Relaxed structures from a DFT study of the 180° domain wall on (21-30) in wurtzite Zn0.917Mg0.083O

They can include metastable forms and reference structures, such as a clean host or a free molecule. Learned potentials proposed many of the starting structures, and made any amorphous part.

The alloy with the wall at one place (Mg9O108Zn99), relaxed in r2SCAN+rVV10:
216
Lattice="10.3752 0 0.0001 0 8.5422 0.0002 0 3.0403 28.6869" pbc="T T T"
O 2.893 0.239 0.398
O 8.014 0.239 0.384
Mg 4.887 0.256 0.391
Zn 10.05 0.256 0.406
O 5.452 2.069 0.748
Zn 2.288 2.038 0.755
O 0.255 2.064 0.756
Zn 7.477 2.063 0.763
O 2.838 5.732 1.471
O 8.045 5.735 1.462
Zn 10.067 5.744 1.494
Zn 4.869 5.753 1.481
O 0.28 7.576 1.798
Zn 2.259 7.561 1.785
O 5.465 7.574 1.796
Zn 7.438 7.554 1.793
O 2.869 2.693 2.503
Zn 4.844 2.683 2.491
O 8.058 2.691 2.511
Zn 10.03 2.696 2.502
O 0.3 4.513 2.869
Mg 2.262 4.518 2.865
O 5.452 4.517 2.869
Zn 7.428 4.522 2.854
O 2.87 8.175 3.562
Zn 4.844 8.174 3.566
O 8.061 8.177 3.555
Zn 10.033 8.187 3.564
O 0.28 1.471 3.912
Zn 2.256 1.461 3.907
O 5.462 1.467 3.914
Zn 7.436 1.459 3.918
O 2.864 5.121 4.626
Zn 4.833 5.124 4.645
O 8.05 5.118 4.623
Zn 10.019 5.131 4.616
O 0.278 6.958 4.966
Zn 2.255 6.955 4.976
O 5.466 6.956 4.975
Zn 7.441 6.954 4.96
O 2.865 2.081 5.674
Zn 4.837 2.083 5.675
O 8.056 2.081 5.674
Zn 10.029 2.068 5.673
O 0.26 3.907 6.032
Zn 2.236 3.91 6.037
O 5.484 3.903 6.035
Mg 7.447 3.904 6.031
O 2.873 7.567 6.737
Zn 4.847 7.568 6.739
O 8.059 7.56 6.728
Zn 10.033 7.563 6.73
Zn 7.44 0.849 7.073
O 0.279 0.851 7.081
Zn 2.252 0.856 7.081
O 5.465 0.858 7.082
O 2.871 4.516 7.793
Zn 4.843 4.514 7.789
O 8.052 4.514 7.788
Zn 10.024 4.521 7.801
O 0.28 6.348 8.143
Zn 2.253 6.347 8.146
O 5.464 6.346 8.148
Zn 7.442 6.349 8.147
O 2.873 1.465 8.843
Zn 4.847 1.465 8.846
O 8.059 1.465 8.836
Zn 10.032 1.463 8.841
O 0.279 3.293 9.196
Zn 2.252 3.294 9.2
O 5.465 3.296 9.203
Zn 7.442 3.295 9.205
O 2.869 6.952 9.912
Zn 4.842 6.95 9.916
O 8.056 6.952 9.91
Zn 10.029 6.96 9.903
O 0.28 8.788 10.249
Zn 2.251 8.785 10.248
Zn 7.438 8.786 10.24
O 5.465 8.786 10.253
O 2.869 3.907 10.961
Zn 4.84 3.917 10.961
O 8.055 3.907 10.964
Zn 10.029 3.891 10.957
O 0.259 5.733 11.318
Zn 2.231 5.731 11.313
O 5.485 5.735 11.319
Mg 7.449 5.732 11.313
O 2.878 9.398 12.009
Zn 4.852 9.398 12.02
O 8.061 9.396 12.007
Zn 10.038 9.397 12.014
O 0.279 2.681 12.369
Zn 2.249 2.679 12.364
O 5.462 2.689 12.373
Zn 7.436 2.678 12.372
O 2.873 6.342 13.075
Zn 4.848 6.349 13.082
O 8.061 6.342 13.068
Zn 10.041 6.353 13.105
O 0.259 8.181 13.418
Zn 2.285 8.172 13.397
O 5.449 8.173 13.41
Zn 7.481 8.166 13.4
O 2.829 3.304 14.125
Zn 4.866 3.327 14.115
O 8.075 3.308 14.107
Mg 10.069 3.317 14.113
O 0.249 5.126 14.493
Zn 2.278 5.127 14.476
O 5.453 5.13 14.485
Zn 7.482 5.114 14.468
Zn 0.302 8.803 15.29
O 2.335 8.776 15.266
Zn 5.485 8.8 15.268
O 7.516 8.791 15.261
Zn 2.891 2.045 15.639
O 4.918 2.069 15.623
Zn 8.094 2.055 15.627
O 10.127 2.078 15.625
Mg 0.31 5.748 16.341
O 2.305 5.742 16.345
O 7.548 5.737 16.331
Zn 5.516 5.746 16.351
Zn 2.939 7.554 16.662
O 4.912 7.568 16.668
Zn 8.121 7.579 16.661
O 10.096 7.569 16.677
Zn 0.336 2.685 17.384
O 2.314 2.687 17.384
Zn 5.527 2.688 17.368
O 7.5 2.683 17.372
Zn 2.938 4.519 17.722
O 4.91 4.516 17.729
Zn 8.128 4.505 17.738
O 10.101 4.517 17.733
Zn 0.35 8.179 18.441
O 2.323 8.175 18.433
Zn 5.537 8.188 18.43
O 7.507 8.171 18.435
Zn 2.939 10.004 18.788
O 4.912 10.012 18.785
Zn 8.121 10.001 18.781
O 10.095 10.005 18.793
Zn 0.349 5.125 19.496
O 2.322 5.127 19.492
Zn 5.537 5.117 19.495
O 7.507 5.127 19.494
Zn 2.95 6.956 19.842
O 4.926 6.957 19.84
Mg 8.117 6.954 19.839
O 10.082 6.954 19.84
O 2.315 10.616 20.547
O 7.505 10.609 20.548
Zn 0.342 10.616 20.552
Zn 5.531 10.613 20.551
Zn 2.938 3.904 20.897
O 4.91 3.901 20.9
Zn 8.122 3.897 20.893
O 10.097 3.904 20.901
Zn 0.351 7.561 21.594
O 2.323 7.563 21.604
Zn 5.534 7.566 21.613
O 7.507 7.56 21.596
Zn 2.936 9.4 21.956
O 4.911 9.396 21.961
Zn 8.122 9.388 21.963
O 10.097 9.391 21.957
Zn 0.341 4.515 22.661
O 2.314 4.514 22.658
Zn 5.533 4.513 22.662
O 7.506 4.514 22.657
Zn 2.936 6.34 23.02
O 4.911 6.342 23.016
Zn 8.122 6.348 23.013
O 10.098 6.346 23.01
Zn 0.346 10.008 23.713
O 2.319 10 23.72
Zn 5.534 9.998 23.73
O 7.508 10.001 23.726
Zn 2.936 3.29 24.057
O 4.909 3.291 24.064
Zn 8.128 3.293 24.06
O 10.099 3.294 24.07
Zn 0.352 6.945 24.77
O 2.323 6.954 24.78
Zn 5.534 6.959 24.779
O 7.506 6.952 24.776
Mg 2.925 8.784 25.123
O 4.89 8.779 25.127
Zn 8.145 8.775 25.124
O 10.117 8.782 25.133
Zn 0.342 3.899 25.837
O 2.315 3.896 25.827
Zn 5.522 3.899 25.831
O 7.499 3.905 25.82
Zn 2.931 5.723 26.195
O 4.91 5.732 26.188
Zn 8.121 5.728 26.187
O 10.094 5.729 26.181
Zn 0.351 9.408 26.905
O 2.325 9.382 26.889
Zn 5.531 9.39 26.89
O 7.506 9.381 26.887
Zn 2.909 11.206 27.211
O 4.944 11.217 27.227
Zn 8.084 11.213 27.2
O 10.108 11.223 27.23
Zn 0.307 6.356 27.927
O 2.334 6.351 27.943
Zn 5.495 6.379 27.938
O 7.526 6.355 27.935
Mg 2.898 8.17 28.304
O 4.894 8.182 28.291
Zn 8.107 8.163 28.284
O 10.141 8.178 28.308

The alloy with the wall at one place (Mg9O108Zn99), relaxed in r2SCAN+rVV10:
216
Lattice="10.3752 0 0.0002 0 8.5422 0.0002 0.0003 3.0405 28.6858" pbc="T T T"
O 8.04 0.24 0.389
O 2.853 0.252 0.385
Zn 4.882 0.265 0.4
Zn 10.075 0.263 0.406
O 0.243 2.081 0.747
O 5.457 2.075 0.75
Zn 2.276 2.058 0.752
Zn 7.484 2.05 0.761
O 2.826 5.741 1.45
Zn 4.857 5.75 1.478
O 8.065 5.748 1.474
Mg 10.061 5.754 1.463
O 0.277 7.574 1.797
Zn 2.249 7.577 1.783
O 5.459 7.572 1.796
Zn 7.435 7.566 1.787
O 2.87 2.688 2.497
Zn 4.843 2.693 2.495
O 8.059 2.691 2.507
Zn 10.036 2.689 2.506
O 0.272 4.521 2.852
Zn 2.243 4.514 2.856
O 5.46 4.521 2.858
Zn 7.435 4.519 2.851
O 2.864 8.178 3.557
Zn 4.834 8.18 3.567
O 8.049 8.177 3.559
Zn 10.022 8.195 3.551
O 0.277 1.472 3.92
Zn 2.248 1.466 3.909
O 5.46 1.47 3.906
Zn 7.435 1.464 3.908
O 2.864 5.132 4.615
Zn 4.834 5.139 4.622
O 8.05 5.131 4.618
Zn 10.023 5.112 4.617
O 0.253 6.958 4.964
Zn 2.228 6.96 4.963
O 5.481 6.961 4.964
Mg 7.446 6.959 4.966
O 2.87 2.079 5.667
Zn 4.844 2.079 5.669
O 8.053 2.071 5.675
Zn 10.026 2.074 5.682
O 0.273 3.905 6.03
Zn 2.245 3.908 6.019
O 5.462 3.909 6.019
Zn 7.437 3.902 6.018
O 2.86 7.567 6.723
Zn 4.833 7.566 6.719
O 8.052 7.565 6.724
Zn 10.025 7.57 6.737
O 0.273 0.857 7.09
Zn 2.249 0.862 7.076
O 5.461 0.854 7.076
Zn 7.436 0.85 7.09
O 2.871 4.519 7.777
Zn 4.843 4.519 7.78
O 8.052 4.519 7.784
Zn 10.025 4.518 7.79
O 0.273 6.347 8.142
Zn 2.248 6.344 8.14
O 5.461 6.35 8.132
Zn 7.436 6.353 8.14
O 2.865 1.463 8.841
Zn 4.838 1.471 8.834
O 8.051 1.463 8.852
Zn 10.024 1.461 8.858
O 0.272 3.296 9.195
Zn 2.245 3.295 9.175
O 5.463 3.298 9.186
Zn 7.434 3.298 9.189
Zn 4.832 6.947 9.894
O 2.86 6.959 9.899
O 8.053 6.957 9.904
Zn 10.026 6.966 9.903
Mg 2.256 8.788 10.243
O 5.445 8.784 10.249
O 0.291 8.787 10.258
Zn 7.417 8.781 10.252
O 2.87 3.905 10.94
Zn 4.845 3.901 10.952
O 8.059 3.906 10.954
Zn 10.035 3.907 10.964
O 0.277 5.737 11.308
Zn 2.256 5.728 11.316
O 5.464 5.734 11.307
Zn 7.436 5.733 11.315
O 2.861 9.381 12.005
Zn 4.835 9.411 12.019
O 8.052 9.391 12.017
Zn 10.026 9.396 12.024
Zn 2.289 2.667 12.323
Zn 7.462 2.676 12.335
O 0.259 2.679 12.351
O 5.433 2.687 12.352
O 2.845 6.361 13.062
Zn 4.874 6.366 13.057
O 8.041 6.355 13.062
Zn 10.068 6.38 13.055
O 0.289 8.182 13.415
Mg 2.285 8.179 13.424
O 5.421 8.188 13.431
Zn 7.455 8.162 13.411
Zn 0.32 3.304 14.21
O 2.356 3.279 14.195
Mg 5.489 3.3 14.208
O 7.483 3.29 14.207
Zn 2.895 5.101 14.568
O 4.927 5.113 14.564
Zn 8.086 5.09 14.57
O 10.112 5.112 14.561
Zn 0.315 8.797 15.286
O 2.343 8.774 15.281
Zn 5.495 8.792 15.31
O 7.52 8.786 15.271
Zn 2.93 2.052 15.609
O 4.907 2.078 15.609
Zn 8.121 2.071 15.589
O 10.095 2.08 15.606
Zn 0.341 5.725 16.31
O 2.314 5.739 16.317
Zn 5.531 5.745 16.303
O 7.505 5.737 16.317
Mg 2.924 7.562 16.676
O 4.885 7.559 16.682
Zn 8.132 7.568 16.663
O 10.109 7.562 16.676
Zn 0.342 2.685 17.378
O 2.313 2.679 17.375
Zn 5.527 2.683 17.374
O 7.502 2.68 17.362
Zn 2.936 4.506 17.717
O 4.91 4.516 17.719
Zn 8.119 4.505 17.727
O 10.094 4.513 17.727
O 2.321 8.166 18.436
Zn 5.542 8.175 18.428
O 7.511 8.164 18.432
Zn 0.352 8.17 18.452
Zn 2.931 9.999 18.788
O 4.907 10.003 18.781
Zn 8.119 10 18.767
O 10.095 10.002 18.781
Zn 0.349 5.129 19.486
O 2.321 5.126 19.482
Zn 5.532 5.113 19.481
O 7.505 5.127 19.485
O 10.077 6.95 19.843
Zn 2.949 6.956 19.847
O 4.926 6.952 19.844
Mg 8.114 6.95 19.841
Zn 0.337 10.613 20.546
O 2.311 10.614 20.547
Zn 5.529 10.61 20.543
O 7.503 10.605 20.537
Zn 2.934 3.902 20.891
O 4.907 3.898 20.893
Zn 8.121 3.894 20.882
O 10.095 3.903 20.89
Zn 0.344 7.56 21.596
O 2.316 7.562 21.604
Zn 5.536 7.566 21.613
O 7.508 7.56 21.597
Zn 2.934 9.393 21.954
O 4.907 9.395 21.956
Zn 8.119 9.394 21.958
O 10.096 9.391 21.955
O 7.502 4.51 22.647
Zn 0.339 4.509 22.654
O 2.312 4.511 22.652
Zn 5.529 4.511 22.652
Zn 2.934 6.339 23.012
O 4.907 6.339 23.012
Zn 8.118 6.341 23.013
O 10.095 6.341 23.007
Zn 0.345 9.992 23.725
O 2.318 10 23.719
Zn 5.531 10.01 23.715
O 7.504 9.995 23.723
Zn 8.122 3.287 24.048
Zn 2.935 3.291 24.058
O 4.907 3.296 24.064
O 10.095 3.285 24.058
Zn 5.533 6.945 24.771
Zn 0.344 6.955 24.767
O 2.319 6.951 24.773
O 7.503 6.954 24.772
Zn 2.951 8.777 25.12
O 4.925 8.782 25.131
Mg 8.114 8.777 25.125
O 10.077 8.778 25.127
Zn 0.333 3.903 25.821
O 2.31 3.905 25.819
Zn 5.524 3.899 25.832
O 7.497 3.896 25.817
Zn 2.938 5.729 26.188
O 4.909 5.731 26.187
Zn 8.125 5.719 26.168
O 10.096 5.73 26.175
Zn 0.332 9.392 26.896
O 2.312 9.389 26.879
Zn 5.525 9.402 26.91
O 7.5 9.386 26.884
Zn 2.894 11.215 27.205
O 4.922 11.222 27.225
Zn 8.087 11.214 27.211
O 10.116 11.223 27.223
O 7.549 6.35 27.933
Mg 0.3 6.364 27.922
O 2.295 6.353 27.92
Zn 5.513 6.371 27.926
Zn 2.895 8.154 28.272
O 4.92 8.172 28.298
Zn 8.091 8.178 28.291
O 10.124 8.175 28.3

The alloy with the wall at one place (Mg9O108Zn99), relaxed in r2SCAN+rVV10:
216
Lattice="10.3752 0 0 0 8.5422 0 0.0009 3.0412 28.6857" pbc="T T T"
O 8.042 0.241 0.389
O 2.855 0.253 0.386
Zn 4.884 0.265 0.4
Zn 10.076 0.264 0.405
O 0.246 2.082 0.747
O 5.458 2.075 0.75
Zn 2.278 2.059 0.753
Zn 7.485 2.052 0.761
O 2.829 5.741 1.453
Zn 4.861 5.749 1.48
O 8.067 5.748 1.476
Mg 10.063 5.754 1.464
O 0.28 7.574 1.796
Zn 2.252 7.577 1.783
O 5.462 7.572 1.796
Zn 7.438 7.567 1.787
O 2.873 2.689 2.497
Zn 4.846 2.693 2.495
O 8.062 2.692 2.507
Zn 10.039 2.69 2.505
O 0.276 4.521 2.854
Zn 2.246 4.514 2.858
O 5.463 4.521 2.86
Zn 7.438 4.519 2.854
Zn 10.025 8.196 3.55
O 2.868 8.179 3.556
Zn 4.837 8.181 3.567
O 8.053 8.178 3.559
O 0.28 1.473 3.919
Zn 2.251 1.467 3.909
O 5.464 1.47 3.906
Zn 7.438 1.465 3.908
O 2.868 5.131 4.618
Zn 4.838 5.138 4.625
O 8.054 5.131 4.622
Zn 10.027 5.111 4.62
O 0.257 6.958 4.961
Zn 2.232 6.96 4.96
O 5.485 6.961 4.962
Mg 7.45 6.959 4.964
O 2.875 2.08 5.666
Zn 4.848 2.08 5.669
O 8.057 2.072 5.675
Zn 10.029 2.077 5.679
O 0.278 3.906 6.035
Zn 2.25 3.908 6.024
O 5.466 3.91 6.024
Zn 7.442 3.903 6.023
O 2.865 7.567 6.72
Zn 4.837 7.566 6.717
O 8.056 7.565 6.721
Zn 10.029 7.569 6.734
Zn 7.439 0.85 7.088
O 0.278 0.856 7.084
Zn 2.253 0.861 7.073
O 5.464 0.854 7.075
O 2.875 4.516 7.784
Zn 4.848 4.517 7.788
O 8.057 4.517 7.791
Zn 10.03 4.518 7.796
O 0.277 6.349 8.139
Zn 2.251 6.343 8.133
O 5.465 6.351 8.131
Zn 7.438 6.353 8.133
O 2.868 1.46 8.838
Zn 4.839 1.472 8.83
O 8.055 1.461 8.848
Zn 10.025 1.465 8.845
O 0.276 3.293 9.2
Zn 2.249 3.289 9.181
O 5.466 3.295 9.195
Zn 7.436 3.292 9.194
Zn 4.841 6.943 9.899
O 2.868 6.963 9.894
O 8.059 6.962 9.897
Zn 10.032 6.965 9.904
O 0.298 8.788 10.245
Mg 2.26 8.788 10.245
O 5.452 8.783 10.246
Zn 7.425 8.784 10.26
O 2.877 3.9 10.947
Zn 4.853 3.905 10.965
O 8.063 3.899 10.962
Zn 10.039 3.911 10.97
O 0.257 5.735 11.29
Zn 2.289 5.722 11.278
O 5.45 5.732 11.297
Zn 7.475 5.727 11.28
O 2.842 9.396 11.99
Zn 4.876 9.425 11.995
O 8.043 9.405 12.004
Zn 10.068 9.427 11.982
Zn 2.299 2.668 12.343
O 0.267 2.692 12.367
O 5.438 2.688 12.369
Zn 7.47 2.674 12.358
O 2.334 6.348 13.14
O 7.523 6.341 13.147
Zn 0.306 6.345 13.154
Zn 5.491 6.364 13.163
Zn 8.102 8.146 13.514
Mg 2.9 8.165 13.5
O 4.896 8.167 13.515
O 10.136 8.172 13.501
Zn 0.329 3.299 14.232
O 2.362 3.287 14.212
Mg 5.491 3.301 14.224
O 7.486 3.298 14.224
Zn 2.929 5.126 14.536
Zn 8.12 5.111 14.541
O 4.908 5.126 14.552
O 10.094 5.119 14.552
Zn 0.353 8.794 15.258
O 2.323 8.77 15.26
Zn 5.532 8.78 15.261
O 7.506 8.783 15.256
Zn 2.933 2.054 15.618
O 4.909 2.067 15.612
Zn 8.123 2.076 15.6
O 10.096 2.075 15.617
Zn 0.347 5.728 16.317
O 2.318 5.739 16.311
Zn 5.533 5.748 16.312
O 7.508 5.738 16.311
Mg 2.922 7.564 16.678
O 4.887 7.565 16.671
Zn 8.136 7.566 16.668
O 10.112 7.566 16.672
Zn 0.341 2.681 17.386
O 2.313 2.674 17.38
Zn 5.524 2.673 17.375
O 7.499 2.677 17.37
Zn 2.933 4.507 17.71
O 4.909 4.511 17.714
Zn 8.115 4.508 17.721
O 10.093 4.512 17.724
Zn 0.348 8.17 18.449
O 2.319 8.168 18.436
Zn 5.537 8.175 18.418
O 7.509 8.165 18.43
Zn 2.93 9.999 18.797
O 4.905 10 18.787
Zn 8.118 10 18.775
O 10.093 10.001 18.788
Zn 0.347 5.129 19.485
O 2.319 5.125 19.479
Zn 5.529 5.111 19.479
O 7.502 5.126 19.482
Mg 8.111 6.95 19.84
O 10.074 6.949 19.842
Zn 2.948 6.954 19.846
O 4.924 6.952 19.84
Zn 5.528 10.61 20.547
O 7.501 10.606 20.543
Zn 0.335 10.613 20.552
O 2.309 10.614 20.552
Zn 2.932 3.904 20.891
O 4.905 3.899 20.892
Zn 8.119 3.896 20.882
O 10.093 3.904 20.89
Zn 0.342 7.559 21.595
O 2.315 7.561 21.602
Zn 5.533 7.565 21.61
O 7.505 7.56 21.596
Zn 2.932 9.392 21.958
O 4.905 9.393 21.959
Zn 8.117 9.393 21.962
O 10.094 9.39 21.959
O 7.5 4.511 22.647
Zn 0.337 4.51 22.654
O 2.311 4.512 22.653
Zn 5.528 4.511 22.652
Zn 2.933 6.34 23.012
O 4.906 6.34 23.011
Zn 8.117 6.341 23.014
O 10.094 6.341 23.008
Zn 0.344 9.992 23.728
O 2.317 10 23.722
Zn 5.53 10.01 23.717
O 7.503 9.996 23.726
Zn 8.121 3.288 24.049
Zn 2.934 3.292 24.058
O 4.906 3.296 24.064
O 10.094 3.286 24.058
Zn 5.532 6.945 24.77
Zn 0.344 6.955 24.767
O 2.318 6.952 24.773
O 7.503 6.954 24.772
Zn 2.95 8.777 25.123
O 4.924 8.782 25.133
Mg 8.114 8.777 25.128
O 10.077 8.778 25.129
Zn 0.333 3.903 25.821
O 2.31 3.906 25.819
Zn 5.524 3.9 25.832
O 7.497 3.896 25.817
Zn 2.938 5.729 26.189
O 4.91 5.731 26.187
Zn 8.125 5.72 26.168
O 10.096 5.731 26.175
Zn 0.332 9.392 26.898
O 2.312 9.39 26.882
Zn 5.526 9.402 26.912
O 7.5 9.387 26.886
Zn 2.894 11.216 27.206
O 4.923 11.223 27.225
Zn 8.087 11.215 27.212
O 10.116 11.224 27.223
Mg 0.302 6.365 27.922
O 2.296 6.354 27.92
Zn 5.513 6.371 27.925
O 7.549 6.351 27.933
Zn 2.897 8.155 28.274
O 4.922 8.172 28.3
Zn 8.092 8.178 28.294
O 10.125 8.175 28.301

The alloy with the wall at one place (Mg9O108Zn99), relaxed in r2SCAN+rVV10:
216
Lattice="10.3752 0 0 0 8.5422 0 0.0009 3.0412 28.6857" pbc="T T T"
O 8.043 0.24 0.392
O 2.856 0.252 0.389
Zn 4.884 0.264 0.403
Zn 10.078 0.263 0.408
O 0.246 2.082 0.749
Zn 2.279 2.059 0.753
O 5.459 2.075 0.751
Zn 7.486 2.051 0.762
O 2.829 5.741 1.454
Zn 4.861 5.75 1.481
O 8.068 5.748 1.477
Mg 10.064 5.754 1.465
O 0.281 7.574 1.8
Zn 2.253 7.577 1.787
O 5.462 7.572 1.8
Zn 7.438 7.566 1.79
O 2.874 2.689 2.498
Zn 4.846 2.693 2.495
O 8.063 2.692 2.508
Zn 10.04 2.69 2.506
O 0.276 4.521 2.856
Zn 2.246 4.514 2.859
O 5.463 4.521 2.862
Zn 7.439 4.519 2.854
O 2.868 8.178 3.561
Zn 4.837 8.181 3.571
O 8.053 8.177 3.563
Zn 10.025 8.196 3.554
O 0.28 1.473 3.921
Zn 2.251 1.467 3.91
O 5.464 1.471 3.908
Zn 7.438 1.465 3.908
O 2.868 5.132 4.619
Zn 4.838 5.139 4.625
O 8.054 5.132 4.621
Zn 10.027 5.112 4.62
O 0.257 6.959 4.967
Zn 2.232 6.96 4.966
O 5.485 6.961 4.968
Mg 7.45 6.959 4.968
O 2.874 2.082 5.668
Zn 4.848 2.081 5.669
O 8.057 2.073 5.675
Zn 10.03 2.077 5.681
O 0.278 3.906 6.035
Zn 2.25 3.91 6.027
O 5.466 3.91 6.025
Zn 7.441 3.903 6.021
O 2.865 7.567 6.728
Zn 4.837 7.566 6.723
O 8.056 7.565 6.727
Zn 10.03 7.57 6.74
O 0.278 0.857 7.088
Zn 2.253 0.863 7.075
O 5.466 0.855 7.075
Zn 7.44 0.851 7.087
O 2.875 4.521 7.785
Zn 4.848 4.52 7.786
O 8.057 4.52 7.787
Zn 10.03 4.52 7.794
O 0.277 6.349 8.147
Zn 2.253 6.346 8.146
O 5.465 6.352 8.139
Zn 7.441 6.354 8.143
O 2.87 1.466 8.838
Zn 4.841 1.472 8.829
O 8.056 1.466 8.848
Zn 10.028 1.463 8.852
O 0.278 3.295 9.199
Zn 2.253 3.297 9.188
O 5.467 3.298 9.193
Zn 7.44 3.299 9.194
Zn 4.838 6.946 9.905
O 2.865 6.964 9.908
O 8.057 6.958 9.908
Zn 10.032 6.965 9.912
Mg 2.261 8.797 10.243
O 5.449 8.788 10.247
Zn 7.421 8.785 10.246
O 0.296 8.79 10.253
O 2.87 3.898 10.955
Zn 4.845 3.9 10.955
O 8.062 3.904 10.957
Zn 10.036 3.91 10.96
O 0.279 5.737 11.316
Zn 2.256 5.726 11.311
O 5.463 5.733 11.317
Zn 7.434 5.73 11.309
O 2.862 9.392 12.005
Zn 4.835 9.411 12.012
O 8.057 9.393 12.008
Zn 10.029 9.389 12.016
O 0.277 2.682 12.369
Zn 2.253 2.677 12.375
O 5.463 2.689 12.372
Zn 7.433 2.679 12.359
O 2.869 6.346 13.078
Zn 4.846 6.342 13.093
O 8.063 6.349 13.07
Zn 10.038 6.36 13.085
O 0.294 8.174 13.402
Mg 2.291 8.177 13.412
O 5.418 8.181 13.417
Zn 7.449 8.168 13.389
O 2.89 3.302 14.113
Mg 4.884 3.316 14.126
O 8.015 3.296 14.12
Zn 10.05 3.319 14.108
O 0.252 5.124 14.477
Zn 2.283 5.102 14.466
O 5.456 5.127 14.486
Zn 7.482 5.126 14.472
Zn 0.314 8.801 15.267
O 2.347 8.775 15.268
Zn 5.492 8.789 15.293
O 7.518 8.77 15.258
Zn 2.902 2.042 15.63
Zn 8.079 2.039 15.633
O 4.94 2.066 15.625
O 10.106 2.065 15.622
Zn 0.304 5.731 16.347
O 2.33 5.74 16.326
Zn 5.506 5.749 16.347
O 7.534 5.737 16.337
Mg 2.923 7.559 16.666
O 4.885 7.562 16.678
Zn 8.134 7.563 16.659
O 10.112 7.57 16.67
Zn 0.342 2.681 17.371
O 2.315 2.679 17.377
Zn 5.523 2.679 17.376
O 7.499 2.678 17.378
Zn 2.929 4.512 17.712
O 4.906 4.511 17.729
Zn 8.119 4.504 17.73
O 10.094 4.506 17.737
Zn 0.355 8.175 18.45
O 2.324 8.168 18.43
Zn 5.544 8.18 18.427
O 7.513 8.167 18.429
Zn 2.933 9.998 18.794
O 4.907 10.002 18.79
Zn 8.126 9.996 18.782
O 10.099 10.004 18.786
Zn 0.353 5.129 19.496
O 2.323 5.124 19.486
Zn 5.534 5.112 19.492
O 7.505 5.125 19.491
Mg 8.115 6.95 19.838
Zn 2.95 6.956 19.842
O 4.928 6.953 19.841
O 10.079 6.951 19.838
Zn 5.531 10.609 20.55
O 7.504 10.606 20.545
Zn 0.339 10.614 20.552
O 2.313 10.614 20.55
Zn 2.936 3.902 20.895
O 4.909 3.897 20.899
Zn 8.122 3.895 20.889
O 10.097 3.903 20.896
Zn 0.345 7.56 21.595
O 2.318 7.561 21.6
Zn 5.537 7.565 21.612
O 7.509 7.559 21.596
Zn 2.935 9.392 21.957
O 4.908 9.393 21.961
Zn 8.121 9.392 21.964
O 10.098 9.39 21.959
Zn 0.341 4.51 22.66
O 2.314 4.511 22.656
Zn 5.531 4.511 22.658
O 7.503 4.51 22.653
Zn 2.936 6.34 23.011
O 4.909 6.34 23.013
Zn 8.12 6.341 23.014
O 10.097 6.342 23.007
Zn 0.347 9.991 23.728
O 2.32 9.999 23.721
Zn 5.533 10.009 23.719
O 7.506 9.995 23.727
Zn 2.937 3.29 24.061
O 4.908 3.295 24.069
Zn 8.124 3.286 24.053
O 10.097 3.285 24.062
Zn 5.534 6.945 24.772
Zn 0.346 6.955 24.767
O 2.321 6.951 24.773
O 7.505 6.954 24.773
Zn 2.953 8.777 25.123
O 4.926 8.781 25.135
Mg 8.116 8.776 25.13
O 10.079 8.778 25.13
Zn 0.335 3.903 25.825
O 2.312 3.905 25.822
Zn 5.526 3.899 25.836
O 7.499 3.896 25.821
Zn 2.94 5.729 26.189
O 4.911 5.731 26.189
Zn 8.127 5.719 26.169
O 10.098 5.731 26.176
Zn 0.334 9.392 26.899
O 2.314 9.389 26.882
Zn 5.527 9.402 26.913
O 7.502 9.387 26.887
Zn 2.896 11.215 27.208
O 4.924 11.222 27.228
Zn 8.089 11.214 27.215
O 10.118 11.223 27.226
Mg 0.303 6.365 27.923
O 2.298 6.353 27.921
Zn 5.515 6.371 27.927
O 7.55 6.351 27.934
Zn 2.898 8.154 28.275
O 4.923 8.172 28.302
Zn 8.094 8.178 28.294
O 10.126 8.175 28.302
